Relaxed structures: Mo4CoGaS8

In Mo4CoGaS8, a fraction x of the S atoms was replaced by Se. Every composition used one cell of 14 atoms with 8 of these sites, and the atoms and the lattice relaxed.

Mo4CoGaS8 (F-43m), spin-polarized, relaxed in r2SCAN (VASP):
{"group": "F-43m", "cell": {"a": 9.906}, "sites": [["Co", "4a", 0, 0, 0], ["Ga", "4c", 0.25, 0.25, 0.25], ["Mo", "16e", 0.1476, 0.1476, 0.6476], ["S", "16e", 0.1151, 0.1151, 0.3849], ["S", "16e", 0.121, 0.121, 0.879]]}

Mo4CoGaSe2S6 (R3m), spin-polarized, relaxed in PBEsol (VASP):
{"group": "R3m", "cell": {"a": 7.035, "c": 17.118}, "sites": [["Co", "3a", 0, 0, 0.9846], ["Ga", "3a", 0, 0, 0.7599], ["Mo", "3a", 0, 0, 0.3541], ["Mo", "9b", 0.0604, 0.5302, 0.8823], ["S", "9b", 0.0057, 0.5028, 0.6267], ["S", "9b", 0.0333, 0.5167, 0.1314], ["Se", "3a", 0, 0, 0.112], ["Se", "3a", 0, 0, 0.618]]}

Mo4CoGaSe5S3 (Cm), spin-polarized, relaxed in PBEsol (VASP):
{"group": "Cm", "cell": {"a": 12.412, "b": 7.151, "c": 7.182, "beta": 125.18}, "sites": [["Co", "2a", 0.0157, 0, 0.0361], ["Ga", "2a", 0.2335, 0.5, 0.2291], ["Mo", "2a", 0.3534, 0, 0.6472], ["Mo", "2a", 0.3546, 0, 0.0567], ["Mo", "4b", 0.1477, 0.2079, 0.6441], ["S", "2a", 0.1082, 0.5, 0.8278], ["S", "2a", 0.1089, 0.5, 0.3816], ["S", "2a", 0.1278, 0, 0.3798], ["Se", "2a", 0.1192, 0, 0.8793], ["Se", "4b", 0.3833, 0.2671, 0.8813], ["Se", "4b", 0.3834, 0.2286, 0.3807]]}

Mo4CoGaSe7S (R3m), spin-polarized, relaxed in PBEsol (VASP):
{"group": "R3m", "cell": {"a": 7.261, "c": 17.808}, "sites": [["Co", "3a", 0, 0, 0.0026], ["Ga", "3a", 0, 0, 0.7431], ["Mo", "3a", 0, 0, 0.3524], ["Mo", "9b", 0.0574, 0.5287, 0.8839], ["S", "3a", 0, 0, 0.6105], ["Se", "3a", 0, 0, 0.1222], ["Se", "9b", 0.0154, 0.5077, 0.6274], ["Se", "9b", 0.0322, 0.5161, 0.1285]]}

Mo4CoGaSe8 (F-43m), spin-polarized, relaxed in PBEsol (VASP):
{"group": "F-43m", "cell": {"a": 10.327}, "sites": [["Co", "4a", 0, 0, 0], ["Ga", "4c", 0.25, 0.25, 0.25], ["Mo", "16e", 0.1483, 0.1483, 0.6483], ["Se", "16e", 0.1122, 0.1122, 0.3878], ["Se", "16e", 0.1199, 0.1199, 0.8801]]}
